Relaxed structures from a DFT study of MoO2Cl2 adsorbed on bare NiAl(110)

They can include metastable forms and reference structures, such as a clean host or a free molecule. Learned potentials proposed many of the starting structures, and made any amorphous part.

A slab (Al32Cl2MoNi32O2), relaxed in r2SCAN+rVV10 with the first 32 atoms held:
69
Lattice="11.4299 0 0 -5.7149 8.0822 0 0 0 27" pbc="T T F"
Al 1.429 0 5
Al 4.286 0 5
Al 7.144 0 5
Al 10.001 0 5
Ni 0 2.021 5
Ni 2.857 2.021 5
Ni 5.715 2.021 5
Ni 8.572 2.021 5
Al -1.429 4.041 5
Al 1.429 4.041 5
Al 4.286 4.041 5
Al 7.144 4.041 5
Ni -2.857 6.062 5
Ni 0 6.062 5
Ni 2.857 6.062 5
Ni 5.715 6.062 5
Ni 0 0 7.021
Ni 2.857 0 7.021
Ni 5.715 0 7.021
Ni 8.572 0 7.021
Al -1.429 2.021 7.021
Al 1.429 2.021 7.021
Al 4.286 2.021 7.021
Al 7.144 2.021 7.021
Ni -2.857 4.041 7.021
Ni 0 4.041 7.021
Ni 2.857 4.041 7.021
Ni 5.715 4.041 7.021
Al -4.286 6.062 7.021
Al -1.429 6.062 7.021
Al 1.429 6.062 7.021
Al 4.286 6.062 7.021
Al 4.291 0.002 9.014
Ni 5.705 2.03 8.997
Al -1.431 4.025 9.017
Al 1.419 4.045 9.027
Al 4.293 4.046 9.014
Al 7.141 4.035 9.014
Ni -2.847 6.045 9.01
Ni -0.024 6.056 8.991
Al -4.244 8.077 8.97
Al 1.396 8.079 9.005
Al 10.002 0.001 9.084
Ni 0.017 2.001 9.126
Ni 2.848 2.029 9.051
Ni 8.587 2.01 9.079
Ni 2.877 6.071 9.062
Ni 5.714 6.075 9.057
Ni -0.038 4.034 10.9
Ni 2.872 4.039 10.889
Ni 5.714 4.04 10.909
Ni 8.56 4.035 10.914
Ni -5.537 8.042 10.915
Ni -2.82 8.073 10.895
Ni -0.042 8.07 10.934
Ni 2.693 8.067 10.887
Al 4.305 2.023 11.137
Al 7.082 2.029 11.131
Al -4.252 6.015 11.149
Al 1.364 6.031 11.111
Al -1.437 6.045 11.154
Al 1.459 2.046 11.313
Al 9.949 2.054 11.304
Al 4.268 6.009 11.292
O 9.854 1.432 13.047
O 4.062 6.67 12.999
Mo 5.216 8.065 13.062
Cl 1.311 2.061 13.547
Cl -4.761 7.07 14.536

A slab (Al32Cl2MoNi32O2), relaxed in r2SCAN+rVV10 with the first 32 atoms held:
69
Lattice="11.4299 0 0 -5.7149 8.0822 0 0 0 27" pbc="T T F"
Al 1.429 0 5
Al 4.286 0 5
Al 7.144 0 5
Al 10.001 0 5
Ni 0 2.021 5
Ni 2.857 2.021 5
Ni 5.715 2.021 5
Ni 8.572 2.021 5
Al -1.429 4.041 5
Al 1.429 4.041 5
Al 4.286 4.041 5
Al 7.144 4.041 5
Ni -2.857 6.062 5
Ni 0 6.062 5
Ni 2.857 6.062 5
Ni 5.715 6.062 5
Ni 0 0 7.021
Ni 2.857 0 7.021
Ni 5.715 0 7.021
Ni 8.572 0 7.021
Al -1.429 2.021 7.021
Al 1.429 2.021 7.021
Al 4.286 2.021 7.021
Al 7.144 2.021 7.021
Ni -2.857 4.041 7.021
Ni 0 4.041 7.021
Ni 2.857 4.041 7.021
Ni 5.715 4.041 7.021
Al -4.286 6.062 7.021
Al -1.429 6.062 7.021
Al 1.429 6.062 7.021
Al 4.286 6.062 7.021
Al 1.419 0.005 9.027
Al 4.293 0.006 9.013
Ni -0.025 2.016 8.991
Ni 8.583 2.005 9.009
Al -1.424 4.044 9.014
Al 1.395 4.039 9.004
Al 7.186 4.036 8.97
Ni -0.011 6.072 8.996
Al 1.426 8.078 9.014
Al 4.283 8.066 9.016
Ni 2.876 2.032 9.062
Ni 5.714 2.036 9.057
Al 4.288 4.043 9.087
Ni 5.734 6.043 9.126
Ni -2.867 6.071 9.051
Ni 2.872 6.052 9.079
Ni 2.873 0 10.889
Ni 5.712 0.002 10.909
Ni -2.819 4.034 10.895
Ni -0.042 4.031 10.934
Ni 2.688 4.028 10.886
Ni 5.898 4.004 10.918
Ni 2.846 8.077 10.913
Ni 5.677 8.077 10.9
Al 1.363 1.991 11.11
Al 7.178 1.975 11.148
Al -1.41 6.066 11.137
Al 1.366 6.074 11.131
Al 9.993 2.006 11.154
Al 4.267 1.972 11.29
Al -4.255 6.091 11.315
Al 4.234 6.097 11.302
O 4.051 2.638 12.993
O 4.138 5.479 13.047
Mo 5.21 4.028 13.064
Cl 7.031 6.107 13.547
Cl 6.645 3.038 14.555

A slab (Al32Cl2MoNi32O2), relaxed in r2SCAN+rVV10 with the first 32 atoms held:
69
Lattice="11.4299 0 0 -5.7149 8.0822 0 0 0 27" pbc="T T F"
Al 1.429 0 5
Al 4.286 0 5
Al 7.144 0 5
Al 10.001 0 5
Ni 0 2.021 5
Ni 2.857 2.021 5
Ni 5.715 2.021 5
Ni 8.572 2.021 5
Al -1.429 4.041 5
Al 1.429 4.041 5
Al 4.286 4.041 5
Al 7.144 4.041 5
Ni -2.857 6.062 5
Ni 0 6.062 5
Ni 2.857 6.062 5
Ni 5.715 6.062 5
Ni 0 0 7.021
Ni 2.857 0 7.021
Ni 5.715 0 7.021
Ni 8.572 0 7.021
Al -1.429 2.021 7.021
Al 1.429 2.021 7.021
Al 4.286 2.021 7.021
Al 7.144 2.021 7.021
Ni -2.857 4.041 7.021
Ni 0 4.041 7.021
Ni 2.857 4.041 7.021
Ni 5.715 4.041 7.021
Al -4.286 6.062 7.021
Al -1.429 6.062 7.021
Al 1.429 6.062 7.021
Al 4.286 6.062 7.021
Al 1.436 0.005 9.014
Al 9.992 0.004 9.026
Ni 5.725 2.005 9.009
Ni 8.548 2.015 8.991
Al -1.461 4.038 9.005
Al 4.328 4.036 8.971
Al 7.149 4.043 9.014
Ni -2.867 6.071 8.996
Al -1.431 8.077 9.014
Al 1.426 8.066 9.017
Ni 0.019 2.03 9.062
Ni 2.857 2.035 9.057
Al 1.43 4.043 9.085
Ni 2.875 6.043 9.126
Ni 0.014 6.052 9.078
Ni 5.705 6.071 9.051
Ni 2.856 0.001 10.909
Ni -0.165 4.027 10.887
Ni 3.036 4.003 10.918
Ni 5.753 4.034 10.894
Ni 8.531 4.03 10.934
Ni -5.7 8.081 10.889
Ni -0.013 8.077 10.914
Ni 2.82 8.077 10.899
Al 4.32 1.975 11.147
Al 9.936 1.991 11.111
Al -4.267 6.065 11.136
Al -1.49 6.072 11.13
Al 7.135 2.005 11.154
Al 1.41 1.97 11.292
Al 1.377 6.097 11.302
Al 4.316 6.09 11.313
O 1.197 2.634 12.996
O 1.281 5.478 13.046
Mo 2.353 4.027 13.065
Cl 4.173 6.102 13.546
Cl 3.794 3.032 14.548

A slab (Al32Cl2MoNi32O2), relaxed in r2SCAN+rVV10 with the first 32 atoms held:
69
Lattice="11.4299 0 0 -5.7149 8.0822 0 0 0 27" pbc="T T F"
Al 1.429 0 5
Al 4.286 0 5
Al 7.144 0 5
Al 10.001 0 5
Ni 0 2.021 5
Ni 2.857 2.021 5
Ni 5.715 2.021 5
Ni 8.572 2.021 5
Al -1.429 4.041 5
Al 1.429 4.041 5
Al 4.286 4.041 5
Al 7.144 4.041 5
Ni -2.857 6.062 5
Ni 0 6.062 5
Ni 2.857 6.062 5
Ni 5.715 6.062 5
Ni 0 0 7.021
Ni 2.857 0 7.021
Ni 5.715 0 7.021
Ni 8.572 0 7.021
Al -1.429 2.021 7.021
Al 1.429 2.021 7.021
Al 4.286 2.021 7.021
Al 7.144 2.021 7.021
Ni -2.857 4.041 7.021
Ni 0 4.041 7.021
Ni 2.857 4.041 7.021
Ni 5.715 4.041 7.021
Al -4.286 6.062 7.021
Al -1.429 6.062 7.021
Al 1.429 6.062 7.021
Al 4.286 6.062 7.021
Al 1.407 0.009 8.995
Ni -0.031 2.045 9.033
Ni 5.739 2.02 9.001
Ni 8.561 2.002 9.008
Al -1.452 4.043 9.002
Al 4.301 4.034 9.024
Al 7.151 4.04 8.998
Ni 5.723 6.068 8.992
Al -1.419 8.072 9.024
Al 1.44 8.059 9.017
Al 4.283 8.068 9.015
Ni 2.868 2.011 9.078
Al 1.435 4.03 9.071
Ni 0.001 6.038 9.13
Ni 2.835 6.029 9.103
Ni -2.851 6.053 9.052
Ni 0.002 0.009 10.919
Ni 2.793 0.012 10.866
Ni 5.751 0.003 10.894
Ni 8.593 0 10.924
Ni 5.791 4.027 10.898
Ni 8.531 4.017 10.903
Ni 2.96 4.052 10.943
Ni -0.109 3.982 10.976
Al 1.394 2.013 11.137
Al 4.347 1.965 11.135
Al 4.345 6.077 11.116
Al 7.108 6.069 11.128
Al 7.15 1.997 11.171
Al 9.973 1.983 11.153
Al 1.5 6.094 11.338
Al -1.528 6.156 11.253
Cl 2.984 2.778 12.968
O -1.49 5.826 13.108
Mo -0.146 4.658 13.151
O 1.32 5.684 13.156
Cl -0.342 2.909 14.579

A slab (Al32Cl2MoNi32O2), relaxed in rev-vdW-DF2 with the first 32 atoms held:
69
Lattice="11.5225 0 0 -5.7612 8.1476 0 0 0 27.2187" pbc="T T F"
Al 1.441 0 5.04
Al 4.321 0 5.04
Al 7.202 0 5.04
Al 10.082 0 5.04
Ni 0 2.037 5.04
Ni 2.88 2.037 5.04
Ni 5.761 2.037 5.04
Ni 8.641 2.037 5.04
Al -1.441 4.074 5.04
Al 1.441 4.074 5.04
Al 4.321 4.074 5.04
Al 7.202 4.074 5.04
Ni -2.88 6.111 5.04
Ni 0 6.111 5.04
Ni 2.88 6.111 5.04
Ni 5.761 6.111 5.04
Ni 0 0 7.078
Ni 2.88 0 7.078
Ni 5.761 0 7.078
Ni 8.641 0 7.078
Al -1.441 2.037 7.078
Al 1.441 2.037 7.078
Al 4.321 2.037 7.078
Al 7.202 2.037 7.078
Ni -2.88 4.074 7.078
Ni 0 4.074 7.078
Ni 2.88 4.074 7.078
Ni 5.761 4.074 7.078
Al -4.321 6.111 7.078
Al -1.441 6.111 7.078
Al 1.441 6.111 7.078
Al 4.321 6.111 7.078
Al 7.244 4.073 9.046
Al 1.433 0.002 9.093
Al 4.322 0.005 9.097
Al 7.196 0 9.091
Ni -0.007 2.028 9.066
Ni 2.9 2.036 9.136
Ni 8.632 2.027 9.124
Al -1.423 4.074 9.081
Al 1.418 4.074 9.082
Al 4.299 4.075 9.094
Ni -2.891 6.123 9.113
Ni -0.005 6.12 9.067
Ni 2.901 6.113 9.149
Al 4.32 8.144 9.095
Ni 5.759 2.051 9.163
Ni 5.762 6.099 9.162
Ni 5.838 4.079 10.912
Ni 5.761 0.006 10.996
Ni 8.624 0.017 11.004
Ni -2.821 4.077 10.959
Ni -0.017 4.074 11.023
Ni 2.782 4.071 10.963
Ni -2.9 8.131 11
Ni 5.753 8.143 10.997
Al -1.424 2.027 11.234
Al 1.397 2.024 11.229
Al -1.424 6.121 11.231
Al 1.397 6.125 11.232
Al 4.273 1.965 11.444
Al 7.21 2.024 11.421
Al -4.311 6.124 11.423
Al 4.271 6.185 11.45
Mo 5.314 4.075 13.113
O 4.255 2.593 13.196
O 4.236 5.539 13.2
Cl 7.202 2.44 13.739
Cl 7.178 5.738 13.74

A slab (Al32Cl2MoNi32O2), relaxed in vdW-DF2 with the first 32 atoms held:
69
Lattice="11.7522 0 0 -5.8761 8.3101 0 0 0 27.7614" pbc="T T F"
Al 1.469 0 5.141
Al 4.407 0 5.141
Al 7.346 0 5.141
Al 10.283 0 5.141
Ni 0 2.078 5.141
Ni 2.938 2.078 5.141
Ni 5.876 2.078 5.141
Ni 8.814 2.078 5.141
Al -1.469 4.155 5.141
Al 1.469 4.155 5.141
Al 4.407 4.155 5.141
Al 7.346 4.155 5.141
Ni -2.938 6.233 5.141
Ni 0 6.233 5.141
Ni 2.938 6.233 5.141
Ni 5.876 6.233 5.141
Ni 0 0 7.219
Ni 2.938 0 7.219
Ni 5.876 0 7.219
Ni 8.814 0 7.219
Al -1.469 2.078 7.219
Al 1.469 2.078 7.219
Al 4.407 2.078 7.219
Al 7.346 2.078 7.219
Ni -2.938 4.155 7.219
Ni 0 4.155 7.219
Ni 2.938 4.155 7.219
Ni 5.876 4.155 7.219
Al -4.407 6.233 7.219
Al -1.469 6.233 7.219
Al 1.469 6.233 7.219
Al 4.407 6.233 7.219
Ni -0.016 2.064 9.232
Al 1.419 4.158 9.244
Al 7.398 4.156 9.207
Ni -0.014 6.253 9.235
Al 1.462 0.009 9.274
Al 4.407 0.013 9.283
Ni 2.966 2.09 9.327
Ni 8.807 2.063 9.278
Al -1.457 4.157 9.259
Ni 2.965 6.227 9.342
Ni -2.943 6.254 9.264
Al 1.463 8.309 9.271
Al 4.407 8.303 9.28
Ni 5.882 2.099 9.359
Al 4.405 4.159 9.357
Ni 5.886 6.22 9.352
Ni 5.883 0.018 11.226
Ni 8.782 0.031 11.232
Ni -2.879 4.166 11.181
Ni 2.714 4.154 11.171
Ni 6.095 4.175 11.182
Ni -2.974 8.288 11.23
Ni 5.873 8.304 11.228
Ni -0.062 4.16 11.256
Al -1.462 2.067 11.46
Al 1.395 2.06 11.463
Al -1.462 6.256 11.46
Al 1.395 6.259 11.465
Al 4.337 1.971 11.669
Al 7.383 2.048 11.74
Al 4.336 6.351 11.68
Al -4.362 6.278 11.759
O 4.33 2.668 13.375
Mo 5.432 4.165 13.408
O 4.311 5.644 13.387
Cl 7.328 2.446 14.095
Cl 7.305 5.9 14.109
